Relaxed crystal structures

RbTi3Bi5 (P6/mmm), relaxed in r2SCAN+rVV10:
{"group": "P6/mmm", "cell": {"a": 5.765, "c": 9.231}, "sites": [["Rb", "1a", 0, 0, 0], ["Ti", "3g", 0.5, 0, 0.5], ["Bi", "1b", 0, 0, 0.5], ["Bi", "4h", "1/3", "2/3", 0.2358]]}

Ti3Ru3P2S (P-6), relaxed in r2SCAN+rVV10:
{"group": "P-6", "cell": {"a": 6.173, "c": 3.683}, "sites": [["Ti", "3k", 0.5891, 0.0062, 0.5], ["Ru", "3j", 0.2513, -0.0022, 0], ["S", "1c", "1/3", "2/3", 0], ["P", "1e", "2/3", "1/3", 0], ["P", "1b", 0, 0, 0.5]]}

Ti3Ru3As2P (P-62m), relaxed in r2SCAN+rVV10:
{"group": "P-62m", "cell": {"a": 6.395, "c": 3.636}, "sites": [["Ti", "3g", 0.5912, 0, 0.5], ["Ru", "3f", 0.2425, 0, 0], ["As", "2c", "1/3", "2/3", 0], ["P", "1b", 0, 0, 0.5]]}

TiRuAs (P-62m), relaxed in r2SCAN+rVV10:
{"group": "P-62m", "cell": {"a": 6.39, "c": 3.764}, "sites": [["Ti", "3g", 0.5813, 0, 0.5], ["Ru", "3f", 0.2493, 0, 0], ["As", "2c", "1/3", "2/3", 0], ["As", "1b", 0, 0, 0.5]]}

Ti6Ru6AsP5 (P-62m), relaxed in r2SCAN+rVV10:
{"group": "P-62m", "cell": {"a": 6.213, "c": 7.431}, "sites": [["Ti", "3f", 0.5747, 0, 0], ["Ti", "3g", 0.5803, 0, 0.5], ["Ru", "6i", 0.2548, 0, 0.2566], ["P", "4h", "1/3", "2/3", 0.251], ["As", "1a", 0, 0, 0], ["P", "1b", 0, 0, 0.5]]}

Ti6Ru6GeAsP4 (P-62m), relaxed in r2SCAN+rVV10:
{"group": "P-62m", "cell": {"a": 6.225, "c": 7.536}, "sites": [["Ti", "3f", 0.5717, 0, 0], ["Ti", "3g", 0.5671, 0, 0.5], ["Ru", "6i", 0.2585, 0, 0.2486], ["P", "4h", "1/3", "2/3", 0.2495], ["As", "1a", 0, 0, 0], ["Ge", "1b", 0, 0, 0.5]]}

Ti3FeRu2P3 (Amm2), relaxed in r2SCAN+rVV10:
{"group": "Amm2", "cell": {"a": 3.552, "b": 10.781, "c": 6.202}, "sites": [["Ti", "2b", 0.5, 0, 0.583], ["Ti", "4e", 0.5, 0.2952, 0.7109], ["Fe", "2a", 0, 0, 0.2527], ["Ru", "4d", 0, 0.1257, 0.8772], ["P", "4d", 0, 0.3353, -0.0005], ["P", "2b", 0.5, 0, 0.0053]]}

Ti6Ru5OsP6 (Amm2), relaxed in r2SCAN+rVV10:
{"group": "Amm2", "cell": {"a": 7.319, "b": 10.753, "c": 6.218}, "sites": [["Ti", "4c", 0.2493, 0, 0.583], ["Ti", "8f", 0.2503, 0.2923, 0.711], ["Os", "2a", 0, 0, 0.2524], ["Ru", "4d", 0, 0.1259, 0.8757], ["Ru", "2b", 0.5, 0, 0.2519], ["Ru", "4e", 0.5, 0.1258, 0.8763], ["P", "4d", 0, 0.3325, 0.0023], ["P", "4e", 0.5, 0.3336, 0.0022], ["P", "4c", 0.2505, 0, -0.0012]]}

Ti3Ru2OsP3 (Pnma), relaxed in r2SCAN+rVV10:
{"group": "Pnma", "cell": {"a": 6.155, "b": 11.281, "c": 7.081}, "sites": [["Ti", "4c", 0.0264, 0.25, 0.1777], ["Ti", "8d", 0.024, 0.5832, 0.1771], ["Os", "4c", 0.1591, 0.25, 0.5595], ["Ru", "8d", 0.1537, 0.5841, 0.5595], ["P", "4c", 0.2732, 0.25, 0.8746], ["P", "8d", 0.2692, 0.5821, 0.8738]]}

Ti3Ru2OsP3 (Cm), relaxed in r2SCAN+rVV10:
{"group": "Im", "cell": {"a": 10.873, "b": 7.138, "c": 6.29, "beta": 89.79}, "sites": [["Ti", "2a", 0.0002, 0, 0], ["Ti", "2a", 0.5057, 0, 0.4923], ["Ti", "2a", 0.2008, 0, 0.3689], ["Ti", "2a", 0.3021, 0, 0.876], ["Ti", "2a", 0.7143, 0, 0.8751], ["Ti", "2a", 0.7874, 0, 0.3667], ["Ru", "4b", 0.0018, 0.2564, 0.3297], ["Os", "4b", 0.1258, 0.2168, 0.7053], ["Ru", "4b", 0.8757, 0.2706, 0.706], ["P", "2a", 0.5227, 0, 0.0879], ["P", "2a", 0.9759, 0, 0.5698], ["P", "4b", 0.1682, 0.2494, 0.082], ["P", "4b", 0.836, 0.2537, 0.0802]]}

Ti3Ru3AsP2 (P-6), relaxed in r2SCAN+rVV10:
{"group": "P-6", "cell": {"a": 6.308, "c": 3.643}, "sites": [["Ti", "3k", 0.5962, 0.0168, 0.5], ["Ru", "3j", 0.2527, 0.0111, 0], ["As", "1c", "1/3", "2/3", 0], ["P", "1e", "2/3", "1/3", 0], ["P", "1b", 0, 0, 0.5]]}

Ti3Ru3AsP2 (P-62c), relaxed in r2SCAN+rVV10:
{"group": "P-62c", "cell": {"a": 6.306, "c": 7.284}, "sites": [["Ti", "6g", 0.5872, 0, 0], ["Ru", "6h", 0.2524, 0.0114, 0.25], ["As", "2c", "1/3", "2/3", 0.25], ["P", "2d", "2/3", "1/3", 0.25], ["P", "2a", 0, 0, 0]]}
